Relaxed crystal structures

Ag2CdSiSeS3 (P1), relaxed in r2SCAN:
{"group": "P1", "cell": {"a": 5.789, "b": 5.86, "c": 6.843, "alpha": 64.26, "beta": 65.15, "gamma": 90.23}, "sites": [["Ag", "1a", 0, 0, 0], ["Ag", "1a", 0.6974, 0.2023, 0.532], ["Cd", "1a", 0.462, 0.4597, 0.0197], ["Si", "1a", 0.201, 0.7198, 0.5256], ["Se", "1a", 0.557, 0.6254, 0.2847], ["S", "1a", 0.0975, 0.049, 0.3073], ["S", "1a", 0.8797, 0.3894, 0.7406], ["S", "1a", 0.3078, 0.8109, 0.7518]]}

Ag2HgSiSe4 (P1), relaxed in r2SCAN:
{"group": "P1", "cell": {"a": 6.12, "b": 5.958, "c": 7.081, "alpha": 63.86, "beta": 64.28, "gamma": 89.41}, "sites": [["Ag", "1a", 0, 0, 0], ["Ag", "1a", 0.767, 0.4201, 0.4444], ["Hg", "1a", 0.4814, 0.5493, -0.0683], ["Si", "1a", 0.2411, 0.8382, 0.4648], ["Se", "1a", 0.5519, 0.7291, 0.2164], ["Se", "1a", 0.0969, 0.1604, 0.2543], ["Se", "1a", 0.9273, 0.4725, 0.7185], ["Se", "1a", 0.3798, 0.9661, 0.6622]]}
